Relaxed structures: I-43m Li3NbO4(100) on Fm-3m KF(100)

1 cell of Li3NbO4(100) on 5 of KF(100), with [001] along [01-3]; the film is strained by −0.2% and −0.2% in the plane and +0.4% along its normal. The learned potential PET-MAD placed the film on the substrate, for up to three pairs of terminations. DFT then relaxed up to 6 Å on each side of the interface, with the rest of the substrate held and the rest of the film rigid, and the same atoms of each slab alone.

The interface (35 F, 35 K, 60 Li, 20 Nb and 80 O atoms), relaxed in r2SCAN+rVV10:
230
Lattice="3.7311 7.4622 0 -7.4622 3.7311 0 0 0 51.2" pbc="T T F"
K 0 0 6.81
F -1.866 1.864 6.832
K -3.731 3.731 6.81
K 0 3.731 6.81
F -5.597 5.595 6.832
F -1.866 5.595 6.832
F 1.865 5.595 6.832
K -3.731 7.462 6.81
K 0 7.462 6.81
F -1.866 9.326 6.832
F 0.004 0.005 9.444
F -3.728 3.736 9.444
F 0.004 3.737 9.444
F -3.728 7.468 9.444
F 0.004 7.468 9.444
K -1.857 1.873 9.456
K -5.588 5.604 9.456
K -1.857 5.604 9.456
K 1.875 5.604 9.456
K -1.857 9.335 9.456
K 0 0 12.1
F -1.866 1.866 12.1
K -3.731 3.731 12.1
K 0 3.731 12.1
F -5.597 5.597 12.1
F -1.866 5.597 12.1
F 1.866 5.597 12.1
K -3.731 7.462 12.1
K 0 7.462 12.1
F -1.866 9.328 12.1
F 0 0 14.738
K -1.866 1.866 14.738
F -3.731 3.731 14.738
F 0 3.731 14.738
K -5.597 5.597 14.738
K -1.866 5.597 14.738
K 1.866 5.597 14.738
F -3.731 7.462 14.738
F 0 7.462 14.738
K -1.866 9.328 14.738
K 0 0 17.377
F -1.866 1.866 17.377
K -3.731 3.731 17.377
K 0 3.731 17.377
F -5.597 5.597 17.377
F -1.866 5.597 17.377
F 1.866 5.597 17.377
K -3.731 7.462 17.377
K 0 7.462 17.377
F -1.866 9.328 17.377
K -1.876 1.86 19.968
F -3.716 3.732 20.027
F 0.011 3.778 20.021
K -5.603 5.571 19.98
F -0.031 7.406 20.023
F 3.696 7.451 20.028
K -1.881 9.343 19.979
K -1.895 5.576 20.069
K 1.875 5.608 20.069
F -3.742 7.456 20.089
F -1.884 1.854 22.465
F -5.482 5.596 22.488
F -2.022 9.308 22.484
K 0.075 3.578 22.646
K -0.117 7.597 22.652
K 0.009 0.092 22.763
K -3.781 3.616 22.755
K -3.751 7.451 22.82
F -1.709 5.359 23.166
F 1.648 5.803 23.167
O 0.349 4.322 25.222
O -0.424 6.833 25.226
O -2.318 3.383 25.284
O 2.239 7.771 25.286
Li -0.668 2.216 25.443
Nb -1.576 5.14 25.404
Nb 1.501 6.013 25.406
O -3.234 6.072 25.356
O -4.304 8.812 25.36
O -6.125 5.07 25.549
Li -5.049 6.917 25.494
Li -2.493 7.964 25.503
Li 0.583 8.933 25.451
Li -4.249 4.22 25.584
O -1.417 9.811 25.552
Li -3.292 10.661 25.587
O -1.445 5.14 27.296
O 1.368 6.013 27.298
Nb -6.201 5.304 27.395
Nb -1.341 9.579 27.397
O -0.471 2.273 27.495
Li -2.233 3.226 27.473
Li -3.233 6.181 27.489
O -5.213 6.893 27.509
Li 2.153 7.928 27.474
O -2.329 7.99 27.511
Li -4.31 8.7 27.49
O 0.391 8.879 27.497
O -4.35 4.144 27.585
Li 0.382 4.257 27.555
Li -0.461 6.896 27.553
O -3.192 10.74 27.585
Li -1.388 5.137 29.383
Li 1.307 6.016 29.384
Li -0.685 2.364 29.54
O -6.069 4.985 29.495
Li -5.072 7.114 29.536
Li -2.471 7.768 29.537
Li 0.604 8.788 29.54
O -1.474 9.899 29.497
O -2.456 3.282 29.559
O -3.355 5.973 29.561
O 2.375 7.871 29.559
O -4.188 8.91 29.562
Nb -4.052 4.245 29.717
O 0.413 4.201 29.671
O -0.495 6.951 29.671
Nb -3.492 10.639 29.716
Nb 0.486 3.999 31.538
Nb -0.567 7.154 31.538
O -4.258 4.172 31.576
O -3.285 10.712 31.575
O -0.477 2.397 31.689
Li -2.412 3.089 31.708
Li -3.432 6.142 31.708
O -5.244 7.029 31.688
O -2.299 7.854 31.689
Li 2.33 8.064 31.708
Li -4.114 8.742 31.708
O 0.396 8.755 31.688
Li -6.089 5.064 31.836
O -1.318 5.147 31.769
O 1.235 6.006 31.768
Li -1.455 9.82 31.836
Li -4.285 4.162 33.61
Li -3.26 10.721 33.609
Li -0.606 2.186 33.737
O 0.389 4.3 33.676
Li -5.016 6.936 33.737
O -0.47 6.853 33.676
Li -2.529 7.947 33.737
Li 0.524 8.966 33.736
O -2.319 3.317 33.756
O -3.22 6.013 33.756
O 2.239 7.835 33.755
O -4.324 8.872 33.755
Nb -1.619 5.05 33.906
O -6.099 5.09 33.869
Nb 1.536 6.104 33.907
O -1.446 9.794 33.869
Nb -6.164 5.288 35.734
Nb -1.38 9.596 35.733
O -1.42 5.115 35.77
O 1.339 6.038 35.771
O -0.434 2.258 35.884
Li -2.248 3.145 35.904
Li -3.267 6.198 35.904
O -5.2 6.89 35.883
O -2.342 7.994 35.884
Li 2.165 8.007 35.904
Li -4.278 8.685 35.903
O 0.352 8.894 35.883
O -4.361 4.14 35.964
Li 0.411 4.223 36.031
Li -0.493 6.929 36.031
O -3.183 10.744 35.964
Li -1.395 5.124 37.804
Li 1.311 6.028 37.805
Li -0.664 2.351 37.932
O -6.067 4.987 37.871
Li -5.072 7.1 37.932
Li -2.471 7.783 37.932
Li 0.581 8.802 37.932
O -1.476 9.896 37.871
O -2.459 3.276 37.951
O -3.358 5.97 37.951
O 2.376 7.878 37.951
O -4.185 8.914 37.952
Nb -4.061 4.238 38.102
O 0.42 4.197 38.064
O -0.502 6.956 38.064
Nb -3.484 10.647 38.101
Nb 0.486 3.999 39.928
Nb -0.567 7.154 39.929
O -4.258 4.172 39.967
O -3.285 10.712 39.966
O -0.478 2.397 40.072
Li -2.403 3.091 40.097
Li -3.423 6.145 40.099
O -5.244 7.025 40.072
O -2.3 7.856 40.073
Li 2.319 8.058 40.1
Li -4.124 8.735 40.098
O 0.397 8.756 40.072
Li -6.095 5.075 40.188
O -1.311 5.153 40.151
O 1.23 5.999 40.152
Li -1.453 9.807 40.187
Li -4.269 4.164 41.944
Li -3.278 10.713 41.948
Li -0.619 2.189 42.121
O -2.329 3.312 42.14
O 0.386 4.295 42.072
O -3.229 6.015 42.14
Li -5.01 6.942 42.118
O -0.466 6.855 42.071
O 2.246 7.841 42.139
Li -2.537 7.938 42.118
O -4.315 8.867 42.138
Li 0.534 8.96 42.12
O -6.103 5.113 42.206
O -1.44 9.77 42.206
Nb -1.628 5.046 42.302
Nb 1.547 6.105 42.301
O -1.43 5.109 44.145
Nb -6.133 5.199 44.056
O 1.349 6.037 44.145
Nb -1.41 9.68 44.055
O -0.393 2.202 44.332
Li -2.291 3.139 44.304
Li 0.43 4.16 44.276
Li -3.297 6.186 44.303
O -5.196 6.821 44.335
Li -0.512 6.989 44.28
Li 2.2 8.016 44.299
O -2.346 8.057 44.333
Li -4.248 8.697 44.301
O 0.314 8.944 44.331
O -4.422 4.11 44.399
O -3.123 10.764 44.388

The strained slab of I-43m Li3NbO4(100) alone (60 Li, 20 Nb and 80 O atoms), relaxed in r2SCAN+rVV10:
160
Lattice="3.7311 7.4622 0 -7.4622 3.7311 0 0 0 33.6" pbc="T T F"
O 0.36 4.364 7.199
O -0.447 6.784 7.198
Li -0.618 2.215 7.3
O -2.267 3.355 7.279
Li -4.222 4.181 7.319
O -3.154 6.015 7.28
Li -5.036 6.964 7.3
O 2.179 7.793 7.279
Li -2.516 7.916 7.301
O -4.395 8.864 7.28
Li 0.527 8.929 7.299
Li -3.329 10.697 7.318
O -6.103 5.096 7.462
O -1.446 9.783 7.462
Nb -1.532 5.078 7.555
Nb 1.444 6.07 7.556
Nb -6.168 5.292 9.304
Nb -1.382 9.588 9.304
O -1.44 5.108 9.403
O 1.352 6.04 9.404
O -0.44 2.264 9.47
Li -2.256 3.134 9.486
O -4.358 4.137 9.537
Li -3.278 6.197 9.486
O -5.204 6.895 9.47
O -2.347 7.985 9.47
Li 2.166 8.014 9.487
Li -4.273 8.68 9.486
O 0.352 8.884 9.471
O -3.192 10.743 9.537
Li 0.413 4.202 9.665
Li -0.503 6.946 9.667
Li -1.416 5.117 11.43
Li 1.326 6.032 11.43
Li -0.666 2.342 11.518
O -2.467 3.27 11.541
O -6.066 4.984 11.46
O -3.366 5.965 11.54
Li -5.071 7.092 11.517
Li -2.482 7.787 11.518
O 2.378 7.88 11.541
Li 0.576 8.807 11.517
O -4.185 8.916 11.54
O -1.485 9.897 11.46
Nb -4.072 4.232 11.689
O 0.415 4.199 11.655
O -0.505 6.952 11.655
Nb -3.479 10.648 11.689
Nb 0.482 3.999 13.516
Nb -0.571 7.153 13.517
O -4.262 4.172 13.554
O -3.289 10.711 13.553
O -0.481 2.396 13.667
Li -2.416 3.088 13.687
O -1.322 5.146 13.747
O 1.231 6.005 13.746
Li -3.436 6.141 13.687
O -5.248 7.028 13.666
O -2.303 7.854 13.667
Li 2.326 8.063 13.687
Li -4.118 8.741 13.687
O 0.392 8.755 13.666
Li -6.093 5.063 13.814
Li -1.459 9.819 13.814
Li -4.289 4.162 15.588
Li -3.264 10.72 15.587
Li -0.61 2.185 15.715
O -2.323 3.316 15.735
O 0.385 4.299 15.655
O -3.224 6.012 15.734
Li -5.02 6.936 15.715
O -0.474 6.852 15.655
O 2.235 7.835 15.734
Li -2.533 7.947 15.715
O -4.328 8.872 15.734
Li 0.52 8.965 15.715
O -6.103 5.09 15.847
O -1.45 9.793 15.847
Nb -1.623 5.049 15.884
Nb 1.532 6.103 15.885
O -1.424 5.114 17.749
Nb -6.168 5.287 17.712
O 1.335 6.037 17.75
Nb -1.384 9.595 17.712
O -0.438 2.257 17.862
Li -2.252 3.145 17.882
O -4.365 4.139 17.942
Li -3.271 6.198 17.882
O -5.204 6.889 17.861
O -2.346 7.993 17.862
Li 2.161 8.007 17.882
Li -4.281 8.684 17.882
O 0.349 8.893 17.862
O -3.187 10.743 17.943
Li 0.407 4.223 18.01
Li -0.497 6.928 18.01
O -6.071 4.987 19.85
Li -1.399 5.124 19.783
Li 1.308 6.027 19.783
O -1.48 9.895 19.85
Li -0.668 2.35 19.91
O -2.463 3.275 19.929
O -3.362 5.969 19.929
Li -5.076 7.1 19.91
Li -2.475 7.782 19.91
O 2.372 7.878 19.929
Li 0.577 8.801 19.91
O -4.189 8.913 19.93
O 0.416 4.196 20.043
O -0.506 6.955 20.043
Nb -4.065 4.238 20.08
Nb -3.488 10.646 20.08
Nb 0.482 3.999 21.907
O -4.262 4.172 21.945
Nb -0.571 7.153 21.907
O -3.289 10.711 21.944
O -0.482 2.396 22.05
O -5.248 7.025 22.05
Li -2.407 3.091 22.076
O -1.315 5.152 22.13
O 1.226 5.999 22.13
Li -3.427 6.144 22.078
O -2.304 7.855 22.051
Li 2.315 8.057 22.078
Li -4.128 8.734 22.076
O 0.393 8.755 22.051
Li -6.099 5.074 22.166
Li -1.457 9.807 22.166
Li -4.273 4.163 23.922
Li -3.282 10.712 23.927
O -0.47 6.854 24.05
Li -0.623 2.189 24.099
O -2.333 3.311 24.118
O 0.382 4.295 24.05
O -3.233 6.014 24.119
Li -5.014 6.942 24.097
O 2.242 7.84 24.117
Li -2.541 7.937 24.097
O -4.319 8.866 24.116
Li 0.531 8.959 24.098
O -6.107 5.112 24.185
O -1.444 9.769 24.184
Nb -1.632 5.045 24.28
Nb 1.543 6.104 24.28
Nb -6.137 5.198 26.034
Nb -1.414 9.68 26.034
O -1.434 5.109 26.124
O 1.345 6.036 26.123
O -0.397 2.201 26.31
Li -2.295 3.139 26.283
Li 0.426 4.16 26.255
Li -3.301 6.185 26.282
O -5.2 6.821 26.313
Li -0.516 6.989 26.258
Li 2.196 8.015 26.277
O -2.35 8.056 26.311
Li -4.252 8.697 26.279
O 0.31 8.943 26.309
O -4.426 4.109 26.377
O -3.127 10.764 26.366
